Relaxed structures: P63/mmc MoTe2(0001) on P42/mnm SnO2(100)

8 cells of MoTe2(0001) on 6 of SnO2(100), with [1-100] along [001]; the film is strained by +4.4% and +0.5% in the plane and −1.6% along its normal. The learned potential PET-MAD placed the film on the substrate, for up to three pairs of terminations. DFT then relaxed up to 6 Å on each side of the interface, with the rest of the substrate held and the rest of the film rigid, and the same atoms of each slab alone.

The strained slab of P63/mmc MoTe2(0001) alone (32 Mo and 64 Te atoms), relaxed in r2SCAN+rVV10:
96
Lattice="6.4097 0 0 0 14.2559 0 0 0 38.4" pbc="T T F"
Te 3.252 1.351 7.029
Te 0.047 3.132 7.028
Te 3.252 4.915 7.029
Te 0.047 6.696 7.029
Te 3.252 8.479 7.029
Te 0.047 10.261 7.029
Te 3.252 12.043 7.029
Te 0.046 13.825 7.029
Mo 5.374 1.354 8.795
Mo 2.169 3.136 8.794
Mo 5.374 4.918 8.795
Mo 2.17 6.7 8.795
Mo 5.374 8.482 8.794
Mo 2.17 10.264 8.794
Mo 5.374 12.046 8.795
Mo 2.169 13.828 8.794
Te 3.25 1.354 10.56
Te 0.045 3.136 10.56
Te 3.251 4.918 10.56
Te 0.046 6.7 10.56
Te 3.251 8.482 10.559
Te 0.046 10.264 10.56
Te 3.25 12.046 10.56
Te 0.046 13.828 10.56
Te 5.332 1.349 13.932
Te 2.127 3.131 13.932
Te 5.332 4.913 13.932
Te 2.127 6.695 13.932
Te 5.332 8.477 13.932
Te 2.127 10.259 13.932
Te 5.332 12.041 13.932
Te 2.127 13.823 13.932
Mo 3.205 1.348 15.703
Mo 0 3.13 15.703
Mo 3.205 4.912 15.703
Mo 0 6.694 15.703
Mo 3.205 8.476 15.703
Mo 0 10.258 15.703
Mo 3.205 12.04 15.703
Mo 0 13.822 15.703
Te 5.33 1.347 17.472
Te 2.125 3.129 17.472
Te 5.33 4.911 17.472
Te 2.125 6.693 17.472
Te 5.33 8.475 17.472
Te 2.125 10.257 17.472
Te 5.33 12.039 17.472
Te 2.125 13.821 17.472
Te 3.208 1.353 20.934
Te 0.004 3.135 20.934
Te 3.208 4.917 20.934
Te 0.004 6.699 20.934
Te 3.208 8.481 20.934
Te 0.004 10.263 20.934
Te 3.208 12.045 20.934
Te 0.004 13.827 20.934
Mo 5.334 1.352 22.704
Mo 2.129 3.134 22.704
Mo 5.334 4.916 22.704
Mo 2.129 6.698 22.704
Mo 5.334 8.48 22.704
Mo 2.129 10.262 22.704
Mo 5.334 12.044 22.704
Mo 2.129 13.826 22.704
Te 3.209 1.349 24.475
Te 0.004 3.131 24.475
Te 3.209 4.913 24.475
Te 0.004 6.695 24.475
Te 3.209 8.477 24.475
Te 0.004 10.259 24.475
Te 3.209 12.041 24.475
Te 0.004 13.823 24.475
Te 5.294 1.347 27.84
Te 2.09 3.129 27.84
Te 5.294 4.911 27.84
Te 2.09 6.693 27.84
Te 5.294 8.475 27.84
Te 2.09 10.257 27.84
Te 5.294 12.039 27.84
Te 2.09 13.821 27.84
Mo 3.166 1.345 29.606
Mo 6.371 3.127 29.606
Mo 3.166 4.909 29.606
Mo 6.371 6.691 29.606
Mo 3.166 8.473 29.606
Mo 6.371 10.255 29.606
Mo 3.166 12.037 29.606
Mo 6.371 13.819 29.606
Te 5.292 1.344 31.372
Te 2.087 3.126 31.372
Te 5.292 4.908 31.372
Te 2.087 6.69 31.372
Te 5.292 8.472 31.372
Te 2.087 10.254 31.372
Te 5.292 12.036 31.372
Te 2.087 13.818 31.372
